Relaxed structures: Fm-3m MgO(100) on F-43m SiC(100)

2 cells of MgO(100) on 2 of SiC(100), with [010] along [001]; the film is strained by +4.0% and +4.0% in the plane and −1.9% along its normal. The learned potential PET-MAD placed the film on the substrate, for up to three pairs of terminations. DFT then relaxed up to 6 Å on each side of the interface, with the rest of the substrate held and the rest of the film rigid, and the same atoms of each slab alone.

The slab of F-43m SiC(100) alone (18 C and 18 Si atoms), relaxed in r2SCAN+rVV10:
36
Lattice="3.0762 3.0762 0 -3.0762 3.0762 0 0 0 33.6" pbc="T T F"
Si 1.528 1.548 6.584
C 1.538 2.413 8.226
C -1.538 3.746 8.223
Si 0 0.004 9.163
Si -0.002 3.078 9.164
C -0.082 1.541 10.269
C 0.082 4.617 10.268
Si 1.538 1.54 11.33
Si -1.538 1.54 11.4
C -1.538 3.093 12.45
C 1.538 3.063 12.45
Si 0 0 13.536
Si 0 3.076 13.536
C 0 1.538 14.623
C 0 4.614 14.623
Si -1.538 1.538 15.711
Si 1.538 1.538 15.711
C -1.538 3.076 16.799
C 1.538 3.076 16.799
Si 0 0 17.886
Si 0 3.076 17.886
C 0 1.538 18.974
C 0 4.614 18.974
Si -1.538 1.538 20.061
Si 1.538 1.538 20.061
C -1.523 3.076 21.15
C 1.523 3.076 21.15
Si -3.076 3.076 22.2
Si 0 3.076 22.28
C 0 1.45 23.333
C 0 4.701 23.333
Si -1.538 4.614 24.443
Si 1.538 4.613 24.443
C -0.834 3.075 25.371
C 0.835 3.075 25.371
Si 0 3.074 27.037

The slab of F-43m SiC(100) alone (18 C and 18 Si atoms), relaxed in r2SCAN+rVV10:
36
Lattice="3.0762 3.0762 0 -3.0762 3.0762 0 0 0 33.6" pbc="T T F"
C -1.54 3.111 6.983
Si -2.813 3.08 8.142
Si -0.267 3.081 8.14
C -0.004 1.541 9.191
C 0.003 4.617 9.191
Si 1.538 1.551 10.289
Si 1.539 4.606 10.292
C -1.54 3.078 11.364
C 1.538 3.078 11.369
Si 0 0 12.461
Si -0.002 3.076 12.46
C 0 1.538 13.539
C 0 4.614 13.539
Si -1.538 1.538 14.627
Si 1.538 1.538 14.627
C -1.538 3.076 15.715
C 1.538 3.076 15.715
Si 0 0 16.802
Si 0 3.076 16.802
C 0 1.538 17.89
C 0 4.614 17.89
Si -1.538 1.538 18.977
Si 1.538 1.538 18.977
C -1.538 3.076 20.065
C 1.538 3.076 20.065
Si 0 0.003 21.154
Si 0 3.073 21.154
C -0.007 1.538 22.246
C 0.008 4.614 22.238
Si -1.53 4.614 23.311
Si 1.531 4.614 23.351
C 1.539 3.042 24.419
C -1.537 3.11 24.419
Si 0 0.23 25.491
Si 0 2.846 25.491
C -0.455 1.538 26.55
